Relaxed structures from a DFT study of randomly placed F atoms on C sites in TaC (Fm-3m); 2.9 per 100 lattice sites, or 6% of the C sites

They can include metastable forms, forms that only their symmetry keeps from distorting, and reference structures, such as a clean host or a free molecule. Many lattices were held, and may come from another functional. Learned potentials proposed many of the starting structures, and made any amorphous part.

A periodic cell (98 C, 6 F and 104 Ta atoms), relaxed in PBEsol with the lattice free:
208
Lattice="6.6859 -8.9186 6.6916 -11.1626 -6.7037 0 4.4561 -6.6886 -11.1511" pbc="T T T"
Ta -2.261 -11.13 -9.146
C -4.486 -15.62 -8.923
Ta -4.469 -13.358 -8.877
C -2.245 -13.366 -8.889
Ta -0.029 -13.323 -8.894
Ta 2.221 -11.152 -8.938
C -4.451 -11.148 -8.929
C -0.033 -11.148 -8.916
Ta -0.019 -8.951 -8.88
C -2.243 -8.927 -8.913
C 2.227 -8.931 -8.931
Ta 4.463 -8.931 -8.931
Ta 2.241 -6.727 -8.921
C 4.464 -6.709 -8.919
Ta 0.008 -15.638 -6.901
Ta 2.237 -4.467 -6.894
Ta -2.24 -17.795 -6.678
C 0.012 -17.833 -6.656
C -2.226 -15.657 -6.662
Ta -4.487 -15.641 -6.715
C 2.207 -15.646 -6.667
Ta -2.214 -13.622 -6.664
C -4.456 -13.379 -6.69
C -0.023 -13.384 -6.684
Ta 2.215 -13.439 -6.674
C 4.449 -13.379 -6.695
Ta 6.66 -13.373 -6.688
C -6.751 -11.169 -6.682
Ta -4.661 -11.167 -6.717
F -2.205 -11.168 -6.72
Ta 0.206 -11.156 -6.709
C 2.255 -11.154 -6.698
C 6.665 -11.153 -6.698
Ta 4.409 -11.144 -6.697
C -4.449 -8.979 -6.66
C -0.005 -8.934 -6.686
Ta 2.224 -8.896 -6.737
C 4.454 -8.924 -6.698
Ta -2.191 -8.724 -6.685
Ta 0.036 -6.68 -6.675
C 2.231 -6.673 -6.687
Ta 4.431 -6.7 -6.651
Ta 2.204 -20.28 -4.462
C -0.026 -20.131 -4.468
Ta -0.233 -18.061 -4.458
C -2.293 -17.865 -4.453
Ta 4.638 -17.831 -4.45
C 6.701 -17.835 -4.455
F 1.974 -17.646 -4.484
F 0.196 -15.854 -4.469
C -4.5 -15.625 -4.45
C 4.495 -15.595 -4.471
Ta 6.653 -15.585 -4.459
C 8.904 -15.632 -4.46
Ta 2.43 -15.454 -4.467
Ta -4.444 -13.362 -4.481
C -2.237 -13.387 -4.477
C 2.212 -13.356 -4.504
Ta 4.484 -13.357 -4.471
C 6.682 -13.383 -4.458
Ta 8.892 -13.418 -4.467
Ta -0.062 -13.171 -4.498
Ta 6.709 -11.185 -4.458
C -4.439 -11.145 -4.458
C -0.052 -11.131 -4.473
Ta 2.227 -11.122 -4.451
C 4.459 -11.148 -4.458
Ta -0.058 -8.976 -4.469
C -6.715 -8.936 -4.46
Ta -4.445 -8.909 -4.475
C -2.245 -8.933 -4.462
C 2.225 -8.946 -4.462
Ta 4.507 -8.945 -4.458
Ta 2.198 -6.906 -4.479
C -4.461 -6.682 -4.463
C 0.004 -6.69 -4.461
C 4.437 -6.671 -4.495
Ta -2.456 -15.618 -4.425
Ta -6.51 -11.143 -4.439
Ta -2.261 -6.69 -4.445
Ta -0.199 -4.452 -4.449
F 2.206 -4.439 -4.394
Ta -2.29 -11.145 -4.244
Ta 4.419 -6.651 -2.453
Ta 2.205 -13.413 -2.447
Ta 0.013 -20.084 -2.254
C 0.008 -17.824 -2.278
C 2.208 -15.641 -2.251
Ta -2.225 -13.433 -2.279
C 8.909 -13.389 -2.26
Ta -6.726 -8.959 -2.277
Ta 0.011 -6.648 -2.267
Ta 0.029 -2.28 -2.252
Ta -2.24 -17.809 -2.232
Ta -4.522 -15.615 -2.177
C -2.232 -15.625 -2.246
Ta 4.417 -15.611 -2.234
C 6.686 -15.615 -2.23
C -4.5 -13.391 -2.213
C 0.01 -13.408 -2.236
C 4.433 -13.382 -2.226
Ta 6.66 -13.371 -2.242
C -6.727 -11.17 -2.223
Ta -4.522 -11.165 -2.176
Ta 0.04 -11.188 -2.19
C 2.227 -11.173 -2.202
Ta 4.425 -11.172 -2.223
C -2.251 -11.149 -2.193
C 6.671 -11.142 -2.225
C -8.932 -8.948 -2.247
C -4.474 -8.923 -2.218
Ta -2.239 -8.895 -2.23
C -0.009 -8.924 -2.234
Ta 2.243 -8.897 -2.204
C 4.448 -8.894 -2.208
C -6.699 -6.699 -2.237
Ta -4.486 -6.716 -2.231
C -2.236 -6.689 -2.225
C 2.231 -6.682 -2.242
Ta -2.205 -4.46 -2.215
C 0.028 -4.461 -2.249
Ta 2.24 -17.885 -2.034
Ta 0.034 -15.589 -2.022
Ta 2.256 -4.491 -2.002
C -2.252 -17.867 0.014
Ta -0.059 -17.873 0.027
Ta 2.229 -15.791 0.009
C -4.496 -15.603 0.01
Ta -2.26 -15.644 -0.035
C 0.003 -15.589 0.031
C 4.461 -15.565 0.003
Ta -4.27 -13.377 -0.006
C -2.253 -13.381 -0.006
Ta -0.233 -13.354 0.002
F 2.116 -13.369 -0.032
Ta 4.636 -13.385 -0.015
C 6.729 -13.382 0.007
C -4.495 -11.164 0.007
C 0.002 -11.157 0.001
C 4.449 -11.206 -0.002
Ta 6.721 -11.165 0.027
Ta -2.25 -11.115 0.003
Ta -6.701 -10.949 0.005
Ta 2.214 -10.948 0.012
Ta 4.468 -9.122 0.008
Ta -8.962 -8.899 0.001
C -6.7 -8.899 0.002
Ta -4.444 -8.914 0.041
C -2.236 -8.909 -0.007
Ta -0.023 -8.934 -0.003
C 2.228 -8.875 0.009
C -8.931 -6.723 0.004
Ta -6.68 -6.733 -0.004
C -4.45 -6.705 0.007
Ta -2.205 -6.69 -0.008
C -0.036 -6.704 -0.002
Ta 2.026 -6.722 0.005
F 4.532 -6.711 0.014
C -6.711 -4.463 -0.042
Ta -4.456 -4.492 -0.03
C -2.233 -4.465 0.001
Ta -0.01 -4.453 0.001
C 2.241 -4.468 0.047
Ta -2.257 -2.237 0.011
C -0.02 -2.226 -0.001
Ta -2.249 -17.628 2.236
Ta -4.533 -15.591 2.219
C -2.247 -15.593 2.228
Ta 0.038 -15.579 2.195
C -4.506 -13.399 2.219
C 0.017 -13.381 2.225
C 4.408 -13.381 2.234
C -6.713 -11.178 2.221
Ta -4.525 -11.22 2.2
C -2.239 -11.155 2.2
Ta 0.045 -11.178 2.204
C 2.228 -11.158 2.211
C 6.701 -11.155 2.237
Ta 4.429 -11.15 2.233
Ta -6.726 -8.931 2.243
C -4.469 -8.924 2.204
Ta -2.217 -8.888 2.222
C 0.004 -8.922 2.23
Ta 2.247 -8.884 2.241
C 4.446 -8.903 2.227
C -2.235 -6.684 2.225
Ta -0.001 -6.67 2.249
C 2.236 -6.692 2.227
C 0 -4.456 2.234
Ta 2.248 -4.497 2.199
Ta -2.251 -13.438 2.264
Ta 2.251 -13.388 2.44
Ta 4.443 -6.685 2.446
Ta -2.23 -11.149 4.246
Ta 2.215 -11.138 4.437
Ta -0.017 -8.955 4.445
C -4.478 -15.638 4.452
Ta -2.246 -15.614 4.465
Ta -4.44 -13.372 4.468
C -2.247 -13.371 4.48
C 2.222 -13.389 4.492
Ta -0.056 -13.348 4.507
C 4.458 -11.161 4.472
C -0.026 -11.146 4.465
Ta 4.47 -8.968 4.46
C 2.225 -8.919 4.457
C 4.454 -6.7 4.494
Ta 6.665 -8.907 6.674

A periodic cell (98 C, 6 F and 104 Ta atoms), relaxed in PBEsol with the lattice free:
208
Lattice="-11.1439 0.0021 -6.6971 -4.4574 8.9085 8.9266 4.4607 8.9211 -8.9376" pbc="T T T"
C -6.715 8.949 -13.412
Ta -4.626 8.927 -13.396
Ta -4.448 6.675 -11.177
Ta -6.708 8.916 -11.189
C -4.432 8.91 -11.174
C -0.019 8.915 -11.182
Ta -4.407 11.141 -11.181
C -6.683 11.153 -11.221
C -8.905 4.466 -11.148
Ta -8.913 6.666 -11.115
C -6.685 6.677 -11.143
Ta -8.936 11.149 -10.993
Ta -2.221 8.93 -10.943
Ta -6.653 11.136 -9.15
C -6.698 13.414 -9.054
F -6.648 4.497 -8.961
Ta -2.216 11.179 -8.971
Ta -9.127 4.439 -8.921
C -8.902 6.678 -8.927
C -4.476 6.683 -8.928
Ta -2.22 6.693 -8.912
Ta -6.691 6.904 -8.949
Ta -8.926 8.948 -8.914
Ta -4.471 8.944 -8.905
C -2.222 8.926 -8.886
Ta 0.045 8.948 -8.897
C 2.24 8.939 -8.919
C -6.687 8.974 -8.923
C -8.907 11.116 -8.884
C -4.459 11.156 -8.929
Ta -8.914 13.183 -8.937
Ta -6.719 13.614 -7.013
Ta -8.879 2.242 -6.707
C -6.679 2.247 -6.706
C -8.911 4.467 -6.721
C -4.457 4.466 -6.71
Ta -2.221 4.458 -6.683
Ta -8.902 6.676 -6.728
C -6.683 6.659 -6.711
Ta -4.467 6.675 -6.697
C -2.231 6.69 -6.688
Ta -0.01 6.685 -6.681
C 2.23 6.669 -6.692
Ta -6.693 8.742 -6.675
Ta 2.253 8.717 -6.707
C -8.911 8.933 -6.696
C -4.477 8.943 -6.689
Ta -2.23 8.889 -6.723
C 0.026 8.929 -6.693
Ta -0.212 11.146 -6.698
Ta -9.114 11.157 -6.704
Ta -4.255 11.176 -6.696
C -2.234 11.155 -6.699
F 2.164 11.188 -6.679
Ta -11.116 13.416 -6.706
C -8.877 13.384 -6.71
C -4.512 13.366 -6.697
Ta -2.228 13.421 -6.725
C -11.113 15.613 -6.729
C -6.699 15.663 -6.728
Ta -6.678 4.492 -6.518
F -6.647 11.231 -6.544
Ta -8.885 15.607 -6.467
F -6.723 13.096 -4.952
C -8.872 2.221 -4.469
C -4.471 2.218 -4.472
Ta -10.944 2.258 -4.466
Ta -6.694 2.375 -4.477
Ta -4.436 4.434 -4.478
C -11.158 4.453 -4.483
Ta -8.931 4.463 -4.482
C -2.219 4.472 -4.475
Ta 0.012 4.461 -4.486
Ta -11.139 6.69 -4.467
C -8.919 6.69 -4.484
C -4.443 6.682 -4.459
Ta -2.224 6.708 -4.469
C -0.006 6.695 -4.467
C -11.137 8.911 -4.467
Ta -8.901 8.942 -4.486
Ta -4.462 8.94 -4.478
C -2.227 8.908 -4.466
Ta 0.028 8.933 -4.485
C 2.225 8.93 -4.487
C -8.875 11.163 -4.489
C -4.502 11.173 -4.482
C 0.003 11.151 -4.49
C -11.162 13.372 -4.503
C -2.207 13.376 -4.468
Ta 0.026 13.384 -4.48
Ta -11.134 15.608 -4.474
C -4.467 15.617 -4.464
C -6.684 4.48 -4.439
Ta -6.672 6.715 -4.447
C -6.685 8.881 -4.443
Ta -11.147 11.111 -4.44
Ta -2.238 11.118 -4.425
Ta -9.051 13.363 -4.436
Ta -4.297 13.386 -4.444
Ta -6.657 15.291 -4.419
C -8.881 15.611 -4.417
F -6.685 17.455 -4.289
Ta -6.684 10.949 -4.242
Ta -11.156 13.369 -2.425
Ta -4.494 2.208 -2.261
C -2.237 2.24 -2.263
Ta -11.195 4.477 -2.264
C -11.138 6.701 -2.25
Ta -8.898 6.68 -2.277
Ta 0.002 6.711 -2.254
Ta -0.019 11.149 -2.265
Ta -4.439 15.616 -2.254
C -6.68 2.213 -2.25
Ta 0.006 2.216 -2.246
Ta -6.667 4.441 -2.241
C -8.915 4.464 -2.248
C -4.44 4.46 -2.23
Ta -2.208 4.491 -2.245
C -0.032 4.463 -2.24
C -6.682 6.67 -2.23
Ta -4.459 6.686 -2.237
C -2.23 6.699 -2.233
Ta -11.165 8.918 -2.227
C -8.911 8.914 -2.237
Ta -6.665 8.89 -2.195
C -4.446 8.91 -2.225
Ta -2.244 8.917 -2.23
C -0.008 8.921 -2.241
C -6.69 11.129 -2.194
Ta -4.454 11.145 -2.232
C -2.23 11.134 -2.223
Ta -13.351 11.174 -2.244
C -11.142 11.156 -2.214
Ta -8.94 11.177 -2.228
Ta -2.235 13.343 -2.224
C -8.928 13.369 -2.2
C -4.447 13.368 -2.224
C 0.018 13.399 -2.238
C -6.671 15.612 -2.226
C -2.265 15.594 -2.242
Ta -0.21 15.601 -2.242
Ta -6.66 13.388 -2.114
Ta -2.233 2.229 -0.218
F -13.431 6.727 -0.081
Ta -10.925 6.722 -0.07
C -4.442 2.231 0.012
C -0.013 2.232 0.018
Ta -8.916 4.43 -0.01
Ta -4.429 4.434 0.02
C -2.234 4.441 0.002
C -6.681 4.468 -0.014
Ta -0.036 4.455 0.02
C -8.873 6.697 -0.014
Ta -6.702 6.674 0
C -4.468 6.686 -0.012
Ta -2.237 6.68 0.011
C 0.005 6.69 -0.012
C -11.155 8.889 -0.034
Ta -8.89 8.943 0.016
C -6.673 8.907 0.006
Ta -4.439 8.918 0.001
C -2.228 8.917 -0.002
Ta -0.004 8.887 -0.01
Ta -13.399 9.12 0
Ta -11.127 10.981 -0.003
Ta -6.676 11.123 -0.03
C -4.438 11.135 0.003
C -0.025 11.142 -0.009
C -13.359 11.196 -0.01
C -8.925 11.165 0.002
Ta -2.198 11.154 0.001
Ta -8.71 13.373 0.014
C -6.644 13.372 0.017
Ta -4.472 13.366 -0.008
C -2.227 13.374 0
C -4.45 15.604 -0.003
Ta -2.228 15.604 -0.009
Ta -11.158 8.893 2.051
C -4.448 4.439 2.232
Ta -2.236 4.654 2.214
C -6.687 6.694 2.225
Ta -4.455 6.69 2.225
C -2.227 6.733 2.177
C -13.366 8.897 2.23
C -8.923 8.915 2.246
Ta -6.684 8.918 2.21
C -4.46 8.924 2.233
Ta -2.236 8.898 2.23
C -6.684 11.143 2.237
Ta -4.453 11.15 2.231
C -2.231 11.144 2.225
Ta -8.941 11.154 2.231
C -4.452 13.373 2.224
Ta -2.232 13.405 2.232
Ta -8.939 6.682 2.282
Ta -2.223 6.684 4.266
C -2.246 4.455 4.445
Ta -6.697 6.675 4.439
Ta -8.737 8.929 4.435
C -4.454 11.142 4.449
C -4.447 6.686 4.483
C -6.666 8.919 4.457
Ta -4.462 8.904 4.468
C -2.244 8.908 4.475
Ta -6.697 11.156 4.502
Ta -6.697 8.912 6.718
C -4.452 8.893 6.692
Ta -4.455 8.907 8.909

A periodic cell (98 C, 6 F and 104 Ta atoms), relaxed in PBEsol with the lattice free:
208
Lattice="-0.0028 -8.9377 8.9406 -4.4647 8.9143 8.9186 -13.3793 -2.2272 -2.2237" pbc="T T T"
Ta -13.379 -4.435 0.01
C -13.372 -2.231 -0.004
Ta -11.138 -2.24 0.01
C -8.931 -2.231 -0.005
Ta -6.732 -2.213 0.005
Ta -13.372 -0.03 -0.012
C -11.154 -0.01 -0.002
Ta -8.949 0.007 0.014
C -6.714 -0.018 -0.008
C -2.224 0.001 0.011
Ta -4.465 -2.222 2.025
C -8.925 -4.463 2.233
Ta -13.377 -2.236 2.223
C -11.146 -2.237 2.235
Ta -8.916 -2.238 2.206
C -2.254 -2.227 2.249
C -13.331 0.004 2.235
Ta -11.183 -0.001 2.24
C -8.938 -0.006 2.229
C -4.459 -0.008 2.225
Ta -2.256 -0.002 2.24
C -11.154 2.224 2.238
C -2.247 2.211 2.241
C -13.338 -4.488 2.261
Ta -11.186 -4.477 2.254
Ta -6.67 -4.447 2.272
C -6.674 -2.232 2.25
Ta -6.681 0.001 2.265
C -6.685 2.172 2.257
Ta -4.469 -4.689 4.44
F -4.485 -2.124 4.424
Ta -8.927 -0.014 4.446
Ta -4.48 0.056 4.439
Ta -15.632 2.186 4.437
F -13.38 -6.688 4.494
Ta -10.949 -6.706 4.48
C -8.902 -6.703 4.48
Ta -6.75 -6.699 4.481
C -11.171 -4.477 4.469
Ta -8.939 -4.46 4.48
C -6.68 -4.449 4.451
C -2.217 -4.432 4.483
Ta -13.381 -4.249 4.485
Ta -2.011 -2.262 4.49
C -13.372 -2.201 4.478
Ta -11.117 -2.225 4.464
C -8.963 -2.237 4.47
Ta -6.908 -2.214 4.48
Ta -13.388 -0.033 4.489
C -11.155 0.003 4.47
C -6.698 -0.028 4.458
C -2.254 -0.02 4.452
C -13.378 2.229 4.467
Ta -11.143 2.23 4.479
C -8.967 2.216 4.472
Ta -6.904 2.171 4.504
Ta -2.004 2.202 4.462
C -15.602 4.448 4.477
C -11.165 4.448 4.472
C -2.239 4.42 4.47
Ta -13.39 4.464 4.472
F -4.325 2.229 4.589
C -6.676 4.353 4.551
Ta -6.664 -4.466 6.522
C -13.375 -8.925 6.687
Ta -11.175 -8.905 6.683
C -8.931 -8.933 6.711
C -11.17 -6.7 6.693
Ta -8.92 -6.687 6.75
C -6.698 -6.697 6.713
Ta -4.465 -6.723 6.734
C -2.213 -6.682 6.695
C -13.375 -4.476 6.694
Ta -11.169 -4.493 6.667
C -8.917 -4.469 6.721
C -4.515 -4.45 6.685
Ta -2.453 -4.444 6.665
Ta -8.946 -2.252 6.738
C -15.6 -2.232 6.701
Ta -13.387 -2.229 6.72
C -11.162 -2.237 6.702
C -6.698 -2.219 6.66
C -2.232 -2.24 6.682
Ta -15.565 0.011 6.695
C -13.376 -0.001 6.708
Ta -11.172 0.004 6.709
C -8.946 -0.002 6.698
Ta -6.676 0.022 6.657
C -4.463 -0.014 6.682
Ta -2.282 0.01 6.659
C -15.611 2.224 6.69
Ta -13.383 2.235 6.701
C -11.163 2.228 6.699
Ta -8.941 2.23 6.729
C -6.689 2.213 6.691
C -2.259 2.214 6.682
Ta -15.6 4.435 6.688
Ta -6.665 4.402 6.702
C -4.452 4.424 6.691
C -13.389 4.457 6.695
Ta -11.174 4.45 6.684
C -8.938 4.454 6.711
Ta -17.816 6.667 6.695
C -15.602 6.686 6.701
Ta -13.393 6.688 6.694
C -11.169 6.683 6.691
Ta -8.95 6.682 6.702
C -6.696 6.659 6.729
Ta -13.399 -6.699 6.919
Ta -4.476 -2.232 6.92
Ta -4.467 2.196 6.922
Ta -6.739 -2.029 8.733
Ta -4.478 -8.945 8.924
Ta -6.729 -6.883 8.915
Ta -11.123 -6.728 8.941
C -8.913 -6.693 8.943
C -4.479 -6.696 8.903
Ta -2.193 -6.68 8.898
C -15.57 -4.467 8.937
Ta -13.373 -4.455 8.946
C -11.175 -4.476 8.934
Ta -9.106 -4.467 8.93
C -2.191 -4.467 8.922
Ta -15.614 -2.204 8.926
C -13.379 -2.229 8.94
Ta -11.145 -2.217 8.926
Ta -2.189 -2.244 8.886
C -15.593 0 8.937
Ta -13.385 0.003 8.944
C -11.169 0.003 8.925
C -6.702 0.06 8.866
Ta -15.577 2.229 8.93
C -13.375 2.222 8.926
Ta -11.17 2.233 8.919
C -8.952 2.223 8.93
Ta -6.728 2.255 8.9
Ta -13.384 4.446 8.923
Ta -8.935 4.446 8.929
C -15.609 4.457 8.924
C -11.16 4.46 8.933
C -6.698 4.456 8.94
C -8.935 6.677 8.885
Ta -6.67 6.653 8.9
C -4.452 6.683 8.922
C -13.379 -6.71 8.972
Ta -4.288 -4.471 8.954
C -8.897 -2.252 8.959
C -4.502 -2.259 8.995
Ta -8.954 -0.026 8.953
Ta -4.425 -0.033 8.963
C -4.448 2.225 8.97
Ta -4.46 4.481 8.969
F -6.65 -4.085 9.367
Ta -4.468 -6.722 10.946
Ta -6.684 0.207 10.959
Ta -13.373 -6.682 11.144
Ta -8.934 -6.698 11.144
Ta -4.251 -2.238 11.14
Ta -11.141 -0.003 11.137
Ta -13.381 2.229 11.139
Ta -8.94 2.2 11.138
Ta -4.439 2.185 11.142
C -4.46 4.451 11.124
Ta -15.594 -4.509 11.209
C -13.379 -4.473 11.179
Ta -11.148 -4.485 11.206
C -8.86 -4.457 11.157
C -4.49 -4.485 11.177
Ta -2.259 -4.535 11.227
Ta -9.128 -2.258 11.172
F -6.733 -2.271 11.174
C -15.575 -2.241 11.172
Ta -13.367 -2.24 11.173
C -11.198 -2.246 11.166
Ta -15.643 0.03 11.191
C -13.389 -0.01 11.159
C -8.871 -0.039 11.177
C -4.498 -0.037 11.183
C -15.614 2.229 11.175
C -11.16 2.223 11.151
C -6.694 2.25 11.154
C -8.933 4.469 11.165
Ta -6.74 4.45 11.17
Ta -6.652 -4.731 11.423
F -6.722 -0.415 13.018
Ta -4.428 4.43 13.171
Ta -8.945 -4.457 13.402
Ta -4.455 -4.261 13.391
C -13.384 -2.251 13.408
Ta -11.148 -2.285 13.406
Ta -15.616 -2.238 13.418
C -8.892 -2.232 13.392
C -4.505 -2.197 13.369
C -15.619 0.001 13.4
Ta -13.364 -0.049 13.389
C -11.178 -0.019 13.389
Ta -9.103 0.002 13.382
Ta -4.27 -0.042 13.382
C -8.914 2.167 13.39
C -4.457 2.217 13.398
Ta -6.615 2.396 13.444
Ta -6.726 -2.465 13.626
Ta -4.44 -2.21 15.626
C -4.484 -0.066 15.614
Ta -11.151 -0.026 15.613
C -8.918 -0.022 15.607
Ta -4.477 1.98 15.598
Ta -6.715 -0.008 15.793
